Relaxed surfaces of WTe2 (Pmn21)

Miller indices refer to the conventional cell with roughly a = 3.5 Å, b = 6.3 Å, c = 15.0 Å. A slab's termination, or an adsorbate's site, needn't be the most stable one. Unless it was free, the lattice is the bulk crystal's, which may come from another functional.

A (001) slab (8 Te and 4 W atoms), relaxed in RPBE:
12
Lattice="3.4997 0 0 0 6.2783 0 0 0 26.1415" pbc="T T F"
Te 1.75 4.21 6.124
Te 0 1.116 6.742
W 0 3.592 8.13
W 1.75 5.826 8.343
Te 1.75 2.024 9.731
Te 0 5.208 10.35
Te 0 2.069 15.792
Te 1.75 5.163 16.411
W 1.75 2.686 17.799
W 0 0.452 18.011
Te 0 4.254 19.399
Te 1.75 1.07 20.018

A (001) slab with CO added as an adsorbate (1 C, 1 O, 16 Te and 8 W atoms), relaxed in RPBE with the first 16 atoms held:
26
Lattice="-6.9995 0 0 -3.4997 -6.2783 0 0 0 26.1415" pbc="T T F"
Te -5.25 -2.069 4.874
Te -1.75 -2.069 4.874
Te -6.999 -5.163 5.492
Te -3.5 -5.163 5.492
W -6.999 -2.686 6.88
W -3.5 -2.686 6.88
W -5.25 -0.452 7.093
W -1.75 -0.452 7.093
Te -8.749 -4.254 8.481
Te -5.25 -4.254 8.481
Te -6.999 -1.07 9.1
Te -3.5 -1.07 9.1
Te -6.999 -4.21 14.542
Te -3.5 -4.21 14.542
Te -5.25 -1.116 15.161
Te -1.75 -1.116 15.161
W -8.749 -3.594 16.548
W -5.25 -3.594 16.549
W -6.999 -5.83 16.759
W -3.5 -5.831 16.759
Te -7 -2.031 18.148
Te -3.5 -2.031 18.148
Te -8.749 -5.215 18.765
Te -5.25 -5.215 18.765
O -2.652 -4.241 23.173
C -3.642 -3.698 23.328

A (001) slab with N added as an adsorbate (1 N, 16 Te and 8 W atoms), relaxed in RPBE with the first 12 atoms held:
25
Lattice="-6.9995 0 0 -3.4997 -6.2783 0 0 0 26.1415" pbc="T T F"
Te -5.25 -2.069 4.874
Te -1.75 -2.069 4.874
Te -6.999 -5.163 5.492
Te -3.5 -5.163 5.492
W -6.999 -2.686 6.88
W -3.5 -2.686 6.88
W -5.25 -0.452 7.093
W -1.75 -0.452 7.093
Te -8.749 -4.254 8.481
Te -5.25 -4.254 8.481
Te -6.999 -1.07 9.1
Te -3.5 -1.07 9.1
Te -6.902 -4.068 14.483
Te -3.597 -4.068 14.483
Te -1.75 -1.035 15.105
Te -5.25 -0.884 15.221
W -8.749 -3.69 16.443
W -5.25 -3.381 16.598
W -6.8 -5.655 16.735
W -3.699 -5.655 16.735
N -1.75 -2.703 18.086
Te -6.903 -1.706 18.345
Te -3.596 -1.706 18.345
Te -8.749 -5.411 18.724
Te -5.25 -4.92 18.864

A (001) slab (16 Te and 8 W atoms), relaxed in RPBE with the first 12 atoms held:
24
Lattice="-6.9995 0 0 -3.4997 -6.2783 0 0 0 26.1415" pbc="T T F"
Te -5.25 -2.069 4.874
Te -1.75 -2.069 4.874
Te -6.999 -5.163 5.492
Te -3.5 -5.163 5.492
W -6.999 -2.686 6.88
W -3.5 -2.686 6.88
W -5.25 -0.452 7.093
W -1.75 -0.452 7.093
Te -8.749 -4.254 8.481
Te -5.25 -4.254 8.481
Te -6.999 -1.07 9.1
Te -3.5 -1.07 9.1
Te -7 -4.222 14.564
Te -3.5 -4.222 14.564
Te -5.25 -1.128 15.181
Te -1.75 -1.128 15.181
W -8.749 -3.606 16.57
W -5.25 -3.606 16.57
W -6.999 -5.843 16.78
W -3.5 -5.843 16.78
Te -7 -2.042 18.169
Te -3.5 -2.042 18.169
Te -8.749 -5.227 18.787
Te -5.25 -5.227 18.787

A (001) slab with O added as an adsorbate (1 O, 16 Te and 8 W atoms), relaxed in RPBE with the first 12 atoms held:
25
Lattice="-6.9995 0 0 -3.4997 -6.2783 0 0 0 26.1415" pbc="T T F"
Te -5.25 -2.069 4.874
Te -1.75 -2.069 4.874
Te -6.999 -5.163 5.492
Te -3.5 -5.163 5.492
W -6.999 -2.686 6.88
W -3.5 -2.686 6.88
W -5.25 -0.452 7.093
W -1.75 -0.452 7.093
Te -8.749 -4.254 8.481
Te -5.25 -4.254 8.481
Te -6.999 -1.07 9.1
Te -3.5 -1.07 9.1
Te -6.874 -4.039 14.465
Te -3.375 -4.035 14.509
Te -5.13 -0.927 15.131
Te -1.619 -0.927 15.132
W -8.585 -3.424 16.491
W -5.164 -3.424 16.491
W -6.874 -5.624 16.724
W -3.375 -5.636 16.734
Te -3.375 -1.829 17.944
Te -6.874 -1.844 18.124
Te -8.621 -4.997 18.737
Te -5.127 -4.996 18.737
O -3.374 -2.126 19.779

A (001) slab with H added as an adsorbate (1 H, 16 Te and 8 W atoms), relaxed in RPBE with the first 12 atoms held:
25
Lattice="-6.9995 0 0 -3.4997 -6.2783 0 0 0 26.1415" pbc="T T F"
Te -5.25 -2.069 4.874
Te -1.75 -2.069 4.874
Te -6.999 -5.163 5.492
Te -3.5 -5.163 5.492
W -6.999 -2.686 6.88
W -3.5 -2.686 6.88
W -5.25 -0.452 7.093
W -1.75 -0.452 7.093
Te -8.749 -4.254 8.481
Te -5.25 -4.254 8.481
Te -6.999 -1.07 9.1
Te -3.5 -1.07 9.1
Te -6.619 -5.503 14.493
Te -3.119 -5.318 14.711
Te -4.938 -2.298 15.193
Te -1.298 -2.298 15.193
W -8.159 -4.775 16.607
W -5.077 -4.775 16.607
W -3.115 -0.756 16.777
W -6.613 -0.676 16.855
Te -3.117 -3.29 17.891
Te -6.617 -3.174 18.301
Te -4.826 -0.107 18.822
Te -1.404 -0.107 18.821
H -3.119 -3.482 19.584

A (001) slab with H added as an adsorbate (1 H, 16 Te and 8 W atoms), relaxed in RPBE with the first 12 atoms held:
25
Lattice="-6.9995 0 0 -3.4997 -6.2783 0 0 0 26.1415" pbc="T T F"
Te -5.25 -2.069 4.874
Te -1.75 -2.069 4.874
Te -6.999 -5.163 5.492
Te -3.5 -5.163 5.492
W -6.999 -2.686 6.88
W -3.5 -2.686 6.88
W -5.25 -0.452 7.093
W -1.75 -0.452 7.093
Te -8.749 -4.254 8.481
Te -5.25 -4.254 8.481
Te -6.999 -1.07 9.1
Te -3.5 -1.07 9.1
Te -7.036 -4.246 14.462
Te -3.541 -4.147 14.576
Te -5.315 -1.094 15.095
Te -1.759 -1.128 15.094
W -5.399 -3.568 16.521
W -8.674 -3.575 16.559
W -7.004 -5.853 16.677
W -3.576 -5.793 16.718
Te -3.543 -2.049 18.079
Te -6.948 -1.963 18.165
H -8.415 -3.445 18.353
Te -8.783 -5.395 18.71
Te -5.318 -5.184 18.732

A (001) slab with H added as an adsorbate (1 H, 16 Te and 8 W atoms), relaxed in RPBE with the first 12 atoms held:
25
Lattice="-6.9995 0 0 -3.4997 -6.2783 0 0 0 26.1415" pbc="T T F"
Te -5.25 -2.069 4.874
Te -1.75 -2.069 4.874
Te -6.999 -5.163 5.492
Te -3.5 -5.163 5.492
W -6.999 -2.686 6.88
W -3.5 -2.686 6.88
W -5.25 -0.452 7.093
W -1.75 -0.452 7.093
Te -8.749 -4.254 8.481
Te -5.25 -4.254 8.481
Te -6.999 -1.07 9.1
Te -3.5 -1.07 9.1
Te -6.999 -4.223 14.525
Te -3.5 -4.181 14.573
Te -5.258 -1.095 15.164
Te -1.742 -1.095 15.164
W -8.662 -3.55 16.587
W -5.337 -3.55 16.587
W -6.999 -5.817 16.749
W -3.5 -5.84 16.781
H -3.5 -4.069 17.144
Te -6.999 -1.994 18.22
Te -3.5 -1.967 18.192
Te -8.712 -5.209 18.795
Te -5.287 -5.209 18.795

A (001) slab with S added as an adsorbate (1 S, 16 Te and 8 W atoms), relaxed in RPBE with the first 12 atoms held:
25
Lattice="-6.9995 0 0 -3.4997 -6.2783 0 0 0 26.1415" pbc="T T F"
Te -5.25 -2.069 4.874
Te -1.75 -2.069 4.874
Te -6.999 -5.163 5.492
Te -3.5 -5.163 5.492
W -6.999 -2.686 6.88
W -3.5 -2.686 6.88
W -5.25 -0.452 7.093
W -1.75 -0.452 7.093
Te -8.749 -4.254 8.481
Te -5.25 -4.254 8.481
Te -6.999 -1.07 9.1
Te -3.5 -1.07 9.1
Te -3.5 -4.389 14.503
Te -6.999 -4.389 14.56
Te -5.238 -1.282 15.17
Te -1.762 -1.282 15.17
W -8.798 -3.779 16.537
W -5.201 -3.779 16.537
W -6.999 -5.99 16.785
W -3.5 -5.986 16.753
Te -6.999 -2.182 18.005
Te -3.5 -2.207 18.165
Te -8.759 -5.352 18.78
Te -5.24 -5.352 18.78
S -6.999 -2.494 20.3

A (001) slab with N added as an adsorbate (1 N, 16 Te and 8 W atoms), relaxed in RPBE with the first 16 atoms held:
25
Lattice="-6.9995 0 0 -3.4997 -6.2783 0 0 0 26.1415" pbc="T T F"
Te -5.25 -2.069 4.874
Te -1.75 -2.069 4.874
Te -6.999 -5.163 5.492
Te -3.5 -5.163 5.492
W -6.999 -2.686 6.88
W -3.5 -2.686 6.88
W -5.25 -0.452 7.093
W -1.75 -0.452 7.093
Te -8.749 -4.254 8.481
Te -5.25 -4.254 8.481
Te -6.999 -1.07 9.1
Te -3.5 -1.07 9.1
Te -6.999 -4.21 14.542
Te -3.5 -4.21 14.542
Te -5.25 -1.116 15.161
Te -1.75 -1.116 15.161
W -8.749 -3.775 16.54
W -5.25 -3.544 16.612
W -6.85 -5.792 16.772
W -3.649 -5.792 16.772
N -1.75 -2.803 18.205
Te -6.884 -1.842 18.374
Te -3.616 -1.842 18.374
Te -8.749 -5.533 18.785
Te -5.25 -5.081 18.874
